Relaxed structures: I41md TaAs(001) on I4/m Hf5Te4(110)

10 cells of TaAs(001) on 4 of Hf5Te4(110), with [2-10] along [001]; the film is strained by −1.8% and −1.9% in the plane and +1.9% along its normal. The learned potential PET-MAD placed the film on the substrate, for up to three pairs of terminations. DFT then relaxed up to 6 Å on each side of the interface, with the rest of the substrate held and the rest of the film rigid, and the same atoms of each slab alone.

The interface (40 As, 40 Hf, 40 Ta and 32 Te atoms), relaxed in r2SCAN+rVV10:
152
Lattice="-7.5469 0 0 0 -15.0812 0 0 0 38.4" pbc="T T F"
Te -5.662 -9.242 6.891
Te -1.888 -9.242 6.891
Te -3.775 -1.701 6.891
Te -0.001 -1.701 6.891
Hf -5.664 -14.652 7.31
Hf -1.891 -14.652 7.31
Hf -3.777 -7.111 7.31
Hf -0.004 -7.111 7.31
Te -3.774 -12.519 7.61
Te -0.001 -12.519 7.61
Te -5.661 -4.979 7.61
Te -1.887 -4.979 7.61
Hf -3.774 -9.988 8.994
Hf 0 -9.988 8.994
Hf -5.66 -2.447 8.994
Hf -1.887 -2.447 8.994
Hf -5.664 -7.547 9.502
Hf -1.891 -7.547 9.502
Hf -3.777 -0.007 9.502
Hf -0.004 -0.007 9.502
Hf -5.66 -12.655 9.861
Hf -1.887 -12.655 9.861
Hf -3.773 -5.115 9.861
Hf 0 -5.115 9.861
Te -5.66 -10.077 11.214
Te -1.887 -10.077 11.214
Te -3.773 -2.537 11.214
Te 0 -2.537 11.214
Hf -3.773 -7.977 11.88
Hf 0 -7.977 11.88
Hf -5.66 -0.436 11.88
Hf -1.887 -0.436 11.88
Te -3.774 -13.32 11.989
Te 0 -13.32 11.989
Te -5.66 -5.779 11.989
Te -1.887 -5.779 11.989
Te -3.773 -9.302 14.456
Te 0 -9.302 14.456
Te -5.66 -1.761 14.456
Te -1.887 -1.761 14.456
Hf -3.773 -14.645 14.565
Hf 0 -14.645 14.565
Hf -5.66 -7.104 14.565
Hf -1.887 -7.104 14.565
Te -5.652 -12.492 15.036
Te -1.925 -12.516 15.191
Te -7.538 -4.99 15.208
Te -3.771 -4.972 15.184
Hf -5.552 -9.942 16.613
Hf -1.943 -9.937 16.614
Hf -3.842 -2.393 16.602
Hf -0.018 -2.417 16.631
Hf -1.888 -15.072 16.967
Hf -5.724 -15.046 16.969
Hf -3.719 -7.499 16.986
Hf -0.007 -7.517 16.99
Hf -7.455 -12.577 17.223
Hf -3.932 -12.551 17.307
Hf -5.636 -4.956 17.374
Hf -1.897 -5.002 17.364
Te -7.491 -10.16 18.748
Te -2.017 -2.481 18.86
Te -3.714 -10.07 18.996
Te -5.786 -2.417 18.971
Te -1.91 -13.074 19.171
Hf -5.625 -8.02 19.336
Hf -3.812 -0.225 19.347
Te -5.817 -13.216 19.465
Hf -1.676 -8.018 19.494
Te -7.435 -5.764 19.454
Te -3.714 -5.757 19.458
Hf -0.323 -0.326 19.621
Ta -0.214 -10.108 21.622
Ta -4.749 -11.749 21.716
Ta -3.32 -8.745 21.692
Ta -1.742 -5.734 21.655
Ta -4.724 -4.202 21.738
Ta -0.13 -2.619 21.67
Ta -6.184 -14.755 21.82
Ta -1.724 -13.345 21.808
Ta -3.124 -1.188 21.802
Ta -6.357 -7.211 21.851
As -7.035 -12.423 22.618
As -2.453 -10.999 22.591
As -2.41 -3.48 22.605
As -3.947 -13.994 22.707
As -5.549 -9.496 22.664
As -1.092 -7.957 22.665
As -4.021 -6.475 22.705
As -7.021 -4.885 22.659
As -5.436 -1.954 22.68
As -0.878 -0.458 22.717
Ta -0.194 -13.975 24.631
Ta -3.217 -12.47 24.622
Ta -6.259 -10.982 24.621
Ta -1.753 -9.475 24.619
Ta -4.762 -7.977 24.643
Ta -0.225 -6.451 24.617
Ta -3.234 -4.94 24.615
Ta -6.254 -3.435 24.642
Ta -1.721 -1.945 24.634
Ta -4.738 -0.418 24.653
As -2.466 -14.741 25.645
As -5.491 -13.229 25.647
As -0.969 -11.722 25.644
As -3.995 -10.23 25.645
As -7.031 -8.722 25.64
As -2.49 -7.208 25.646
As -5.505 -5.704 25.645
As -0.975 -4.198 25.649
As -3.985 -2.685 25.649
As -7.005 -1.17 25.653
Ta -3.992 -13.994 27.611
Ta -7.01 -12.486 27.611
Ta -2.482 -10.978 27.611
Ta -5.501 -9.47 27.611
Ta -0.973 -7.962 27.611
Ta -3.992 -6.454 27.611
Ta -7.01 -4.945 27.611
Ta -2.482 -3.437 27.611
Ta -5.501 -1.929 27.611
Ta -0.973 -0.421 27.611
As -6.256 -14.748 28.625
As -1.728 -13.24 28.625
As -4.747 -11.732 28.625
As -0.218 -10.224 28.625
As -3.237 -8.716 28.625
As -6.256 -7.207 28.625
As -1.728 -5.699 28.625
As -4.747 -4.191 28.625
As -0.218 -2.683 28.625
As -3.237 -1.175 28.625
Ta -2.484 -14.748 30.64
Ta -5.503 -13.239 30.64
Ta -0.975 -11.731 30.64
Ta -3.993 -10.223 30.64
Ta -7.012 -8.715 30.64
Ta -2.484 -7.207 30.64
Ta -5.503 -5.699 30.64
Ta -0.975 -4.191 30.64
Ta -3.993 -2.683 30.64
Ta -7.012 -1.174 30.64
As -0.222 -13.993 31.621
As -3.241 -12.485 31.621
As -6.26 -10.977 31.621
As -1.731 -9.469 31.621
As -4.75 -7.961 31.621
As -0.222 -6.453 31.621
As -3.241 -4.945 31.621
As -6.26 -3.437 31.621
As -1.731 -1.928 31.621
As -4.75 -0.42 31.621

The strained slab of I41md TaAs(001) alone (40 As and 40 Ta atoms), relaxed in r2SCAN+rVV10:
80
Lattice="-7.5469 0 0 0 -15.0812 0 0 0 23.04" pbc="T T F"
Ta -6.087 -14.669 6.493
Ta -1.892 -13.046 6.49
Ta -4.673 -11.898 6.489
Ta -0.494 -10.172 6.493
Ta -3.146 -8.74 6.517
Ta -6.462 -7.149 6.513
Ta -1.555 -5.68 6.495
Ta -4.914 -3.966 6.489
Ta -0.168 -2.838 6.488
Ta -3.513 -1.204 6.495
As -1.025 -0.398 7.01
As -5.568 -9.5 7.104
As -4.033 -6.377 7.08
As -7.069 -12.435 7.291
As -2.531 -3.432 7.307
As -1.034 -7.931 7.531
As -3.937 -14.028 7.556
As -2.61 -10.932 7.574
As -6.975 -4.947 7.57
As -5.669 -1.844 7.554
Ta -0.277 -13.971 9.236
Ta -4.8 -7.937 9.187
Ta -1.775 -1.9 9.243
Ta -6.308 -10.949 9.27
Ta -3.292 -4.924 9.27
Ta -3.292 -12.468 9.46
Ta -1.782 -9.438 9.451
Ta -0.272 -6.433 9.45
Ta -6.307 -3.405 9.459
Ta -4.8 -0.396 9.457
As -2.491 -14.75 10.37
As -5.594 -13.2 10.37
As -0.993 -11.724 10.373
As -4.083 -10.169 10.369
As -7.019 -8.705 10.362
As -2.582 -7.167 10.362
As -5.516 -5.705 10.368
As -1.06 -4.149 10.373
As -4.007 -2.673 10.371
As -7.107 -1.121 10.371
Ta -4.045 -13.969 12.335
Ta -7.064 -12.461 12.335
Ta -2.536 -10.953 12.335
Ta -5.555 -9.445 12.335
Ta -1.026 -7.937 12.335
Ta -4.045 -6.429 12.335
Ta -7.064 -4.92 12.335
Ta -2.536 -3.412 12.335
Ta -5.555 -1.904 12.335
Ta -1.026 -0.396 12.335
As -6.31 -14.723 13.348
As -1.782 -13.215 13.348
As -4.8 -11.707 13.348
As -0.272 -10.199 13.348
As -3.291 -8.691 13.348
As -6.31 -7.183 13.348
As -1.782 -5.675 13.348
As -4.8 -4.166 13.348
As -0.272 -2.658 13.348
As -3.291 -1.15 13.348
Ta -2.538 -14.723 15.363
Ta -5.556 -13.214 15.363
Ta -1.028 -11.706 15.363
Ta -4.047 -10.198 15.363
Ta -7.066 -8.69 15.363
Ta -2.538 -7.182 15.363
Ta -5.556 -5.674 15.363
Ta -1.028 -4.166 15.363
Ta -4.047 -2.658 15.363
Ta -7.066 -1.149 15.363
As -0.276 -13.969 16.345
As -3.295 -12.46 16.345
As -6.313 -10.952 16.345
As -1.785 -9.444 16.345
As -4.804 -7.936 16.345
As -0.276 -6.428 16.345
As -3.295 -4.92 16.345
As -6.313 -3.412 16.345
As -1.785 -1.903 16.345
As -4.804 -0.395 16.345
